Relaxed structures: I-42d SiO2(110) on Pmc21 InGaN2(010) [wurtzite (10-10)]

3 cells of SiO2(110) on 4 of InGaN2(010), with [1-10] along [100]; the film is strained by −0.4% and −3.3% in the plane and +0.3% along its normal. The learned potential PET-MAD placed the film on the substrate, for up to three pairs of terminations. DFT then relaxed up to 6 Å on each side of the interface, with the rest of the substrate held and the rest of the film rigid, and the same atoms of each slab alone.

The strained slab of I-42d SiO2(110) alone (66 O and 33 Si atoms), relaxed in r2SCAN+rVV10:
99
Lattice="-6.6822 0 0 -3.3411 -10.8993 0 0 0 33.6" pbc="T T F"
O -3.378 -6.772 7.213
Si -2.494 -6.897 8.44
O -7.804 -5.835 8.455
O -4.929 -1.526 8.467
O -8.505 -8.332 8.892
Si -6.789 -4.76 8.87
O -2.16 -1.343 8.865
Si -3.673 -0.794 8.887
O -5.237 -4.976 8.981
O -7.193 -3.317 9.32
O -6.932 -10.268 9.61
O -3.181 -6.441 9.91
Si -1.497 -2.241 10.027
Si -8.148 -9.285 10.104
Si -4.592 -5.811 10.243
O -9.336 -10.242 10.639
O -5.835 -6.773 10.635
O -2.697 -3.078 10.695
O -0.799 -1.388 11.187
O -7.636 -8.486 11.419
O -4.408 -4.83 11.527
Si -6.377 -0.376 11.807
Si -6.371 -7.628 11.894
Si -3.095 -3.996 11.954
O -1.841 -4.933 12.345
O -5.139 -1.292 12.329
O -5.146 -8.554 12.362
O -3.568 -10.465 13.105
O -6.807 -6.704 13.144
O -3.455 -3.095 13.234
Si -4.738 -9.464 13.613
Si -8.079 -5.831 13.613
Si -4.738 -2.198 13.613
O -5.976 -10.386 14.077
O -2.635 -6.753 14.077
O -5.976 -3.119 14.077
O -4.309 -8.565 14.88
O -7.65 -4.932 14.88
O -4.309 -1.299 14.88
Si -3.068 -7.648 15.345
Si -6.409 -4.015 15.345
Si -3.068 -0.382 15.345
O -8.512 -8.567 15.811
O -5.171 -4.934 15.811
O -1.83 -1.301 15.811
O -6.837 -10.38 16.611
O -3.496 -6.747 16.611
O -6.837 -3.114 16.611
Si -8.079 -9.464 17.078
Si -4.738 -5.831 17.078
Si -1.397 -2.198 17.078
O -9.317 -10.386 17.542
O -5.976 -6.753 17.542
O -2.635 -3.119 17.542
O -7.65 -8.565 18.345
O -4.309 -4.932 18.345
O -0.968 -1.299 18.345
Si -6.409 -7.648 18.81
Si -3.068 -4.015 18.81
Si -6.409 -0.382 18.81
O -5.171 -8.567 19.276
O -1.83 -4.934 19.276
O -5.171 -1.301 19.276
O -3.496 -10.38 20.076
O -6.837 -6.747 20.076
O -3.496 -3.114 20.076
Si -4.738 -9.464 20.543
Si -8.079 -5.831 20.543
Si -4.738 -2.198 20.543
O -5.976 -10.386 21.007
O -2.635 -6.753 21.007
O -5.976 -3.119 21.007
O -4.306 -8.571 21.817
O -7.647 -4.938 21.817
O -4.306 -1.305 21.817
Si -3.069 -7.644 22.276
Si -6.41 -4.011 22.276
Si -3.069 -0.378 22.276
O -8.501 -8.535 22.768
O -5.16 -4.902 22.768
O -1.819 -1.269 22.768
O -6.853 -10.378 23.538
O -3.512 -6.745 23.538
O -6.853 -3.112 23.538
Si -8.065 -9.435 24.031
Si -4.724 -5.802 24.031
Si -1.383 -2.169 24.031
O -9.341 -10.311 24.508
O -6 -6.678 24.508
O -2.659 -3.045 24.508
O -7.529 -8.568 25.284
O -4.188 -4.934 25.284
O -0.847 -1.301 25.284
Si -6.111 -7.883 25.579
Si -2.77 -4.25 25.579
Si -6.111 -0.616 25.579
O -5.01 -8.336 26.506
O -1.668 -4.703 26.506
O -5.01 -1.07 26.506

The interface (32 Ga, 32 In, 64 N, 66 O and 33 Si atoms), relaxed in r2SCAN+rVV10:
227
Lattice="-6.6822 0 0 -3.3411 -10.8993 0 0 0 56" pbc="T T F"
N -8.353 -7.389 7.228
N -5.012 -7.389 7.228
N -5.012 -1.939 7.228
N -1.671 -1.939 7.228
Ga -8.356 -5.623 7.593
Ga -5.015 -5.623 7.593
Ga -5.015 -0.173 7.593
Ga -1.673 -0.173 7.593
N -6.685 -10.305 8.176
N -3.344 -10.305 8.176
In -6.681 -8.155 8.175
In -3.34 -8.155 8.175
N -6.685 -4.855 8.176
N -3.344 -4.855 8.176
In -6.681 -2.706 8.175
In -3.34 -2.706 8.175
N -6.684 -7.638 10.338
N -3.343 -7.638 10.338
In -6.685 -5.479 10.328
In -3.344 -5.479 10.328
N -6.684 -2.188 10.338
N -3.343 -2.188 10.338
In -6.685 -0.029 10.328
In -3.344 -0.029 10.328
Ga -8.354 -8.171 11.241
Ga -5.013 -8.171 11.241
Ga -5.013 -2.722 11.241
Ga -1.671 -2.722 11.241
N -8.355 -10.119 11.351
N -5.014 -10.119 11.351
N -5.014 -4.67 11.351
N -1.673 -4.67 11.351
N -8.353 -7.401 13.03
N -5.012 -7.401 13.03
N -5.012 -1.951 13.03
N -1.671 -1.951 13.03
Ga -8.353 -5.457 13.128
Ga -5.012 -5.457 13.128
Ga -5.012 -0.007 13.128
Ga -1.671 -0.007 13.128
N -6.682 -10.346 14.037
N -3.341 -10.346 14.037
N -6.682 -4.896 14.037
N -3.341 -4.896 14.037
In -6.682 -8.176 14.103
In -3.341 -8.176 14.103
In -6.682 -2.726 14.103
In -3.341 -2.726 14.103
In -6.682 -5.451 16.127
In -3.341 -5.451 16.127
In -3.341 -0.001 16.127
In 0 -0.001 16.127
N -6.682 -7.621 16.193
N -3.341 -7.621 16.193
N -6.682 -2.172 16.193
N -3.341 -2.172 16.193
Ga -8.353 -8.182 17.102
Ga -5.012 -8.182 17.102
Ga -5.012 -2.732 17.102
Ga -1.671 -2.732 17.102
N -8.353 -10.126 17.2
N -5.012 -10.126 17.2
N -5.012 -4.676 17.2
N -1.671 -4.676 17.2
N -8.353 -7.401 18.878
N -5.012 -7.401 18.878
N -5.012 -1.951 18.878
N -1.671 -1.951 18.878
Ga -8.353 -5.457 18.977
Ga -5.012 -5.457 18.977
Ga -5.012 -0.007 18.977
Ga -1.671 -0.007 18.977
N -6.682 -10.346 19.886
N -3.341 -10.346 19.886
N -6.682 -4.896 19.886
N -3.341 -4.896 19.886
In -6.682 -8.176 19.951
In -3.341 -8.176 19.951
In -6.682 -2.726 19.951
In -3.341 -2.726 19.951
N -6.682 -7.621 22.041
N -3.341 -7.621 22.041
In -6.682 -5.451 21.975
In -3.341 -5.451 21.975
N -6.682 -2.172 22.041
N -3.341 -2.172 22.041
In -3.341 -0.001 21.975
In 0 -0.001 21.975
N -8.353 -10.126 23.049
N -5.012 -10.126 23.049
Ga -8.353 -8.182 22.95
Ga -5.012 -8.182 22.95
N -5.012 -4.676 23.049
N -1.671 -4.676 23.049
Ga -5.012 -2.732 22.95
Ga -1.671 -2.732 22.95
N -8.364 -7.394 24.715
N -5.04 -7.389 24.713
N -4.997 -1.939 24.73
N -1.678 -1.94 24.701
Ga -4.997 -5.446 24.84
Ga -1.671 -5.45 24.828
Ga -1.669 -0.003 24.832
Ga -8.354 -10.891 24.851
In -3.358 -8.23 25.711
N -6.69 -4.876 25.72
In -6.689 -2.71 25.742
N -3.361 -10.388 25.771
N -6.661 -10.347 25.75
In -6.713 -8.181 25.783
N -3.308 -4.886 25.757
In -3.326 -2.73 25.772
N -3.446 -7.557 27.734
In -6.558 -5.384 27.826
N -6.728 -2.173 27.849
In -6.721 -10.877 27.888
N -6.75 -7.511 27.887
In -3.322 -5.436 27.903
N -3.244 -2.152 27.891
In -6.63 -0.007 27.963
Ga -5.07 -8.138 28.46
Ga -1.637 -2.881 28.582
N -8.338 -9.948 28.717
Ga -8.49 -8.136 28.714
Ga -4.995 -2.792 28.689
N -4.947 -4.619 28.849
N -5.018 -9.972 28.928
N -1.553 -4.713 29.077
O -5.144 -1.521 29.979
O -2.36 -7.041 30.133
Si -8.215 -5.725 30.536
Si -5.149 -10.029 30.646
O -2.949 -0.209 31.01
O -6.787 -6.332 31.075
O -5.526 -8.534 31.194
Si -4.13 -1.308 31.18
O -3.688 -10.373 31.256
O -3.359 -2.723 31.375
O -2.03 -4.876 31.814
Si -6.419 -7.519 32.123
Si -3.083 -3.864 32.473
O -5.03 -0.905 32.456
Si -6.449 -0.147 32.605
O -7.604 -8.417 32.79
O -4.383 -4.699 32.902
O -0.951 -1.166 32.993
O -5.707 -6.857 33.412
O -9.475 -9.959 33.759
O -2.52 -3.137 33.804
Si -8.055 -9.238 34.122
Si -4.723 -5.76 34.073
Si -1.357 -2.109 34.221
O -6.87 -10.252 34.591
O -3.441 -6.586 34.599
O -6.729 -2.939 34.62
O -8.403 -8.324 35.407
O -5.269 -4.937 35.353
O -1.808 -1.189 35.459
Si -3.046 -7.513 35.864
Si -6.387 -3.88 35.864
Si -3.046 -0.247 35.864
O -4.284 -8.435 36.327
O -7.625 -4.802 36.327
O -4.284 -1.169 36.327
O -5.959 -10.247 37.131
O -2.618 -6.614 37.131
O -5.959 -2.981 37.131
Si -4.717 -9.33 37.595
Si -8.059 -5.697 37.595
Si -4.717 -2.064 37.595
O -3.479 -10.249 38.062
O -6.82 -6.616 38.062
O -3.479 -2.983 38.062
O -5.145 -8.429 38.862
O -1.804 -4.796 38.862
O -5.146 -1.163 38.862
Si -6.387 -7.513 39.329
Si -3.046 -3.88 39.329
Si -6.387 -0.247 39.329
O -7.625 -8.435 39.792
O -4.284 -4.802 39.792
O -0.943 -1.169 39.792
O -9.3 -10.247 40.596
O -5.959 -6.614 40.596
O -2.618 -2.981 40.596
Si -8.059 -9.33 41.06
Si -4.717 -5.697 41.06
Si -1.376 -2.064 41.06
O -6.82 -10.249 41.527
O -3.479 -6.616 41.527
O -6.82 -2.983 41.527
O -8.487 -8.429 42.327
O -5.146 -4.796 42.327
O -1.804 -1.163 42.327
Si -3.046 -7.513 42.794
Si -6.387 -3.88 42.794
Si -3.046 -0.247 42.794
O -4.284 -8.435 43.257
O -7.625 -4.802 43.257
O -4.284 -1.169 43.257
O -5.956 -10.253 44.067
O -2.614 -6.62 44.067
O -5.956 -2.987 44.067
Si -4.718 -9.327 44.526
Si -8.06 -5.694 44.526
Si -4.718 -2.06 44.526
O -3.468 -10.217 45.019
O -6.809 -6.584 45.019
O -3.468 -2.951 45.019
O -5.161 -8.427 45.788
O -1.82 -4.794 45.788
O -5.161 -1.161 45.788
Si -6.373 -7.484 46.282
Si -3.032 -3.851 46.282
Si -6.373 -0.218 46.282
O -7.649 -8.36 46.759
O -4.308 -4.727 46.759
O -0.967 -1.094 46.759
O -9.178 -10.25 47.535
O -5.837 -6.617 47.535
O -2.496 -2.983 47.535
Si -7.76 -9.565 47.829
Si -4.419 -5.932 47.829
Si -1.078 -2.299 47.829
O -6.659 -10.018 48.757
O -3.318 -6.385 48.757
O -6.659 -2.752 48.757
